Relaxed structures from a DFT study of interstitial N in GaN (P63mc)

They can include metastable forms, forms that only their symmetry keeps from distorting, and reference structures, such as a clean host or a free molecule. Many lattices were held, and may come from another functional. Learned potentials proposed many of the starting structures, and made any amorphous part.

A supercell with the defect (36 Ga and 37 N atoms, charge +2, net moment 1 μB), relaxed in r2SCAN:
73
Lattice="-7.9599 2.7574 5.1846 7.9599 -2.7574 5.1846 4.7759 8.2721 5.1846" pbc="T T T"
N -0.032 1.881 1.951
Ga -1.603 0.93 2.6
Ga 1.568 1.251 2.751
N 6.38 -1.841 4.55
N -1.575 0.917 4.542
N 4.785 0.926 4.543
N -0.004 3.685 4.542
N 3.187 3.681 4.548
N 1.601 0.958 4.624
N -3.181 3.675 4.555
Ga 4.808 -0.894 5.191
Ga -3.162 1.842 5.163
Ga 6.376 1.844 5.183
Ga -0.023 1.866 5.213
Ga 3.227 1.858 5.214
Ga -1.592 4.599 5.192
Ga 1.59 4.589 5.19
Ga 4.775 4.597 5.182
Ga 3.169 7.355 5.172
N 6.745 7.051 6.784
N 4.795 -0.898 7.123
N -3.095 1.843 7.123
N 3.209 1.839 7.145
N 0.023 1.857 7.145
N 6.351 1.871 7.132
N -4.773 4.586 7.144
N -1.597 4.599 7.14
N 1.588 4.59 7.139
N 4.755 4.605 7.139
N 7.986 4.552 7.126
N -0.038 7.339 7.111
N 3.08 7.371 7.124
N 5.926 7.597 7.454
Ga 1.613 0.949 7.726
Ga 0.048 9.169 7.684
Ga -1.511 0.916 7.79
Ga 4.789 0.929 7.79
Ga 7.926 0.978 7.78
Ga 3.16 3.65 7.786
Ga 9.585 3.616 7.782
Ga -3.17 3.678 7.788
Ga -0.006 3.69 7.788
Ga 6.355 3.695 7.784
Ga -4.76 6.446 7.785
Ga -1.609 6.428 7.784
Ga 1.512 6.419 7.774
Ga 4.427 6.304 7.902
Ga 8.316 6.257 7.87
N 0.073 9.154 9.639
N 1.598 0.918 9.708
N 0.002 3.674 9.734
N 3.181 3.663 9.733
N 6.362 3.677 9.722
N 9.55 3.669 9.722
N -1.595 6.443 9.736
N 1.593 6.422 9.724
N 7.976 6.435 9.73
N -3.207 9.181 9.692
N 4.752 6.422 9.777
Ga -1.557 10.067 9.908
Ga 0.004 7.337 10.349
Ga 0.006 1.84 10.364
Ga 3.188 1.825 10.37
Ga 1.593 4.584 10.366
Ga 4.773 4.557 10.383
Ga 7.951 4.565 10.363
Ga 3.148 7.371 10.39
Ga 6.367 7.359 10.356
N 1.596 4.567 12.317
N 4.771 4.581 12.317
N 6.373 7.348 12.325
N 3.172 7.358 12.326
Ga 4.751 6.412 12.9

A supercell with the defect (36 Ga and 37 N atoms, charge +2, net moment 1 μB), relaxed in HSE06:
73
Lattice="-7.9599 2.7574 5.1846 7.9599 -2.7574 5.1846 4.7759 8.2721 5.1846" pbc="T T T"
N -0.031 1.884 1.953
Ga -1.601 0.93 2.602
Ga 1.568 1.261 2.75
N 6.381 -1.841 4.55
N -1.578 0.918 4.545
N 4.784 0.926 4.544
N -0.005 3.686 4.543
N 3.187 3.681 4.548
N 1.6 0.956 4.619
N -3.183 3.673 4.556
Ga 4.811 -0.892 5.195
Ga -3.167 1.841 5.165
Ga 6.374 1.846 5.184
Ga -0.025 1.867 5.211
Ga 3.226 1.858 5.211
Ga -1.594 4.598 5.191
Ga 1.59 4.589 5.19
Ga 4.775 4.599 5.181
Ga 3.169 7.355 5.172
N 6.743 7.048 6.782
N 4.797 -0.899 7.125
N -3.1 1.838 7.128
N 3.21 1.839 7.143
N 0.021 1.86 7.142
N 6.35 1.873 7.134
N -4.773 4.586 7.145
N -1.599 4.598 7.141
N 1.588 4.59 7.141
N 4.754 4.606 7.141
N 7.99 4.551 7.131
N -0.036 7.337 7.114
N 3.087 7.369 7.127
N 5.937 7.592 7.441
Ga 1.612 0.958 7.718
Ga 0.054 9.165 7.684
Ga -1.508 0.917 7.789
Ga 4.789 0.928 7.79
Ga 7.924 0.979 7.778
Ga 3.159 3.648 7.785
Ga 9.584 3.61 7.781
Ga -3.17 3.677 7.788
Ga -0.007 3.692 7.787
Ga 6.355 3.695 7.784
Ga -4.758 6.446 7.784
Ga -1.608 6.428 7.785
Ga 1.514 6.42 7.775
Ga 8.339 6.238 7.888
Ga 4.423 6.298 7.91
N 0.066 9.157 9.639
N 1.597 0.924 9.702
N 0 3.676 9.735
N 3.18 3.663 9.732
N 6.361 3.677 9.723
N 9.551 3.669 9.723
N -1.595 6.445 9.738
N 1.591 6.424 9.725
N 7.978 6.432 9.737
N -3.207 9.182 9.689
N 4.751 6.422 9.779
Ga -1.562 10.075 9.86
Ga 0.005 1.844 10.365
Ga 3.188 1.826 10.369
Ga 1.592 4.584 10.365
Ga 4.771 4.557 10.383
Ga 7.95 4.56 10.367
Ga 0.003 7.341 10.351
Ga 3.147 7.371 10.391
Ga 6.366 7.358 10.359
N 1.598 4.564 12.318
N 4.772 4.579 12.317
N 6.374 7.349 12.334
N 3.171 7.358 12.327
Ga 4.745 6.408 12.894

A supercell with the defect (36 Ga and 37 N atoms, charge +2, net moment 1 μB), relaxed in PBEsol:
73
Lattice="-7.9599 2.7574 5.1846 7.9599 -2.7574 5.1846 4.7759 8.2721 5.1846" pbc="T T T"
N -0.027 1.876 1.952
Ga -1.602 0.929 2.6
Ga 1.573 1.25 2.759
N -1.573 0.918 4.541
N 4.785 0.927 4.544
N -0.004 3.685 4.543
N 3.186 3.681 4.548
N 6.381 -1.84 4.55
N 1.603 0.962 4.631
N -3.18 3.677 4.555
Ga 4.808 -0.894 5.191
Ga -3.159 1.843 5.163
Ga 6.376 1.844 5.183
Ga -0.023 1.867 5.217
Ga 3.228 1.86 5.217
Ga -1.592 4.6 5.192
Ga 1.589 4.589 5.19
Ga 4.774 4.596 5.181
Ga 3.166 7.354 5.169
N 6.743 7.03 6.794
N 4.796 -0.898 7.124
N -3.085 1.847 7.12
N 3.209 1.837 7.148
N 0.026 1.856 7.148
N 6.354 1.87 7.132
N -4.772 4.586 7.145
N -1.595 4.601 7.14
N 1.587 4.59 7.139
N 4.752 4.602 7.138
N 7.984 4.556 7.124
N -0.04 7.342 7.11
N 3.071 7.372 7.119
N 5.922 7.595 7.461
Ga 1.615 0.943 7.728
Ga 0.046 9.172 7.685
Ga -1.508 0.916 7.791
Ga 4.79 0.929 7.791
Ga 7.928 0.978 7.781
Ga 3.158 3.649 7.787
Ga 9.584 3.621 7.781
Ga -3.167 3.681 7.789
Ga -0.006 3.689 7.789
Ga 6.355 3.697 7.783
Ga -4.761 6.448 7.785
Ga -1.609 6.43 7.784
Ga 1.507 6.419 7.774
Ga 4.415 6.303 7.894
Ga 8.315 6.269 7.862
N 0.075 9.156 9.641
N 1.6 0.911 9.712
N 0.002 3.672 9.736
N 3.18 3.661 9.734
N 6.362 3.678 9.721
N 9.548 3.669 9.72
N -1.595 6.443 9.735
N 1.592 6.422 9.723
N 7.979 6.437 9.726
N -3.211 9.179 9.689
N 4.752 6.423 9.768
Ga -1.56 10.058 9.928
Ga 0.004 7.338 10.348
Ga 6.369 7.36 10.348
Ga 0.008 1.837 10.365
Ga 3.188 1.823 10.371
Ga 1.592 4.584 10.366
Ga 4.772 4.556 10.38
Ga 7.95 4.569 10.361
Ga 3.148 7.372 10.388
N 1.595 4.569 12.317
N 4.77 4.581 12.314
N 6.374 7.347 12.318
N 3.174 7.358 12.323
Ga 4.754 6.413 12.899

A supercell with the defect (36 Ga and 37 N atoms, charge +2, net moment 1 μB), relaxed in RPBE:
73
Lattice="-7.9599 2.7574 5.1846 7.9599 -2.7574 5.1846 4.7759 8.2721 5.1846" pbc="T T T"
N -0.028 1.877 1.951
Ga -1.601 0.929 2.6
Ga 1.575 1.254 2.759
N -1.572 0.918 4.542
N 4.785 0.927 4.543
N -0.004 3.685 4.542
N 3.186 3.681 4.547
N 6.38 -1.84 4.55
N 1.604 0.96 4.632
N -3.179 3.676 4.556
Ga 4.808 -0.893 5.192
Ga -3.16 1.843 5.163
Ga 6.377 1.844 5.183
Ga -0.023 1.868 5.216
Ga 3.23 1.86 5.217
Ga -1.591 4.601 5.192
Ga 1.589 4.589 5.19
Ga 4.774 4.597 5.181
Ga 3.166 7.355 5.169
N 6.74 7.027 6.789
N 4.798 -0.896 7.124
N -3.086 1.849 7.12
N 3.211 1.836 7.149
N 0.027 1.859 7.148
N 6.353 1.872 7.131
N -4.769 4.583 7.143
N -1.595 4.601 7.14
N 1.588 4.59 7.139
N 4.753 4.601 7.136
N 7.984 4.554 7.124
N -0.042 7.342 7.11
N 3.07 7.374 7.119
N 5.921 7.596 7.459
Ga 1.615 0.946 7.728
Ga 0.048 9.172 7.682
Ga -1.507 0.917 7.792
Ga 4.792 0.929 7.793
Ga 7.926 0.978 7.78
Ga 3.158 3.647 7.787
Ga 9.584 3.617 7.781
Ga -3.167 3.68 7.789
Ga -0.006 3.691 7.79
Ga 6.354 3.698 7.783
Ga -4.759 6.446 7.785
Ga -1.61 6.43 7.785
Ga 1.505 6.419 7.774
Ga 4.411 6.299 7.897
Ga 8.32 6.266 7.869
N 0.077 9.155 9.64
N 1.599 0.914 9.713
N 0.002 3.672 9.736
N 3.18 3.661 9.733
N 6.361 3.678 9.72
N 9.547 3.67 9.72
N -1.595 6.444 9.736
N 1.593 6.421 9.723
N 7.976 6.439 9.73
N -3.213 9.179 9.691
N 4.753 6.423 9.771
Ga -1.561 10.06 9.915
Ga 0.004 7.339 10.349
Ga 6.367 7.36 10.35
Ga 0.008 1.837 10.365
Ga 3.188 1.823 10.37
Ga 1.592 4.583 10.365
Ga 4.772 4.556 10.38
Ga 7.95 4.568 10.361
Ga 3.148 7.372 10.389
N 1.596 4.566 12.316
N 4.771 4.581 12.314
N 6.372 7.348 12.321
N 3.171 7.359 12.324
Ga 4.751 6.412 12.898
